Relaxed structures: W(110) on HfO2(101) (tetragonal zirconia structure)

The metal film is strained to fit the substrate, and the learned potential PET-MAD placed it. DFT then relaxed the substrate's upper half and the film's two nearest planes, with the rest of the film rigid.

The substrate's slab alone (18 Hf and 36 O atoms), relaxed in r2SCAN+rVV10:
54
Lattice="-6.2853 3.5686 0 -6.2853 -7.1372 0 0 0 27.1672" pbc="T T F"
O -7.322 -5.54 5.5
O -7.322 -1.971 5.5
O -7.322 1.598 5.5
O -10.786 -3.613 5.749
O -4.501 -3.613 5.749
O -4.501 -0.045 5.749
Hf -5.469 -5.418 6.359
Hf -8.534 -3.506 6.448
Hf -5.469 -1.849 6.359
Hf -8.534 0.063 6.448
Hf -2.248 0.063 6.448
Hf -5.469 1.719 6.359
O -9.366 -5.347 7.045
O -9.366 -1.779 7.045
O -3.081 -1.779 7.045
O -6.664 -3.693 7.266
O -6.664 -0.125 7.266
O -0.379 -0.125 7.266
O -5.237 -5.47 8.417
O -5.237 -1.901 8.417
O -5.237 1.667 8.417
O -8.788 -3.569 8.719
O -8.788 0 8.719
O -2.503 0 8.719
Hf -6.492 -3.569 9.303
Hf -9.635 -1.784 9.303
Hf -3.35 -1.784 9.303
Hf -6.492 0 9.303
Hf -0.207 0 9.303
Hf -3.349 1.784 9.303
O -7.376 -5.357 9.901
O -7.376 -1.789 9.901
O -7.376 1.78 9.901
O -10.897 -3.685 10.186
O -4.611 -3.685 10.186
O -4.611 -0.117 10.186
O -9.482 -1.906 11.343
O -3.196 -1.906 11.343
O -3.196 1.662 11.343
O -6.76 -3.57 11.558
O -6.76 -0.001 11.558
O -0.474 -0.001 11.558
Hf -7.607 -5.303 12.152
Hf -10.673 -3.631 12.246
Hf -4.387 -3.631 12.246
Hf -7.607 -1.734 12.152
Hf -4.387 -0.062 12.246
Hf -7.607 1.835 12.152
O -5.352 -5.398 12.861
O -5.352 -1.83 12.861
O -5.352 1.739 12.861
O -8.81 -3.742 13.096
O -8.81 -0.173 13.096
O -2.524 -0.173 13.096

The strained film alone (36 W atoms), relaxed in r2SCAN+rVV10:
36
Lattice="-6.2853 3.5686 0 -6.2853 -7.1372 0 0 0 27.1672" pbc="T T F"
W -6.31 -5.595 15.451
W -9.104 -5.199 15.451
W -4.215 -3.216 15.451
W -7.009 -2.82 15.451
W -9.802 -2.423 15.451
W -2.12 -0.837 15.451
W -4.914 -0.44 15.451
W -7.707 -0.044 15.451
W -5.612 2.335 15.451
W -5.262 -4.406 17.542
W -8.056 -4.009 17.542
W -10.849 -3.613 17.542
W -3.167 -2.027 17.542
W -5.96 -1.63 17.542
W -8.754 -1.234 17.542
W -1.072 0.352 17.542
W -3.865 0.749 17.542
W -6.659 1.145 17.542
W -6.309 -5.595 19.746
W -9.103 -5.198 19.746
W -4.214 -3.216 19.746
W -7.008 -2.819 19.746
W -9.801 -2.423 19.746
W -2.119 -0.837 19.746
W -4.912 -0.44 19.746
W -7.706 -0.044 19.746
W -5.611 2.335 19.746
W -5.262 -4.405 21.982
W -8.055 -4.009 21.982
W -10.849 -3.612 21.982
W -3.167 -2.026 21.982
W -5.96 -1.63 21.982
W -8.753 -1.233 21.982
W -1.071 0.353 21.982
W -3.865 0.749 21.982
W -6.658 1.146 21.982
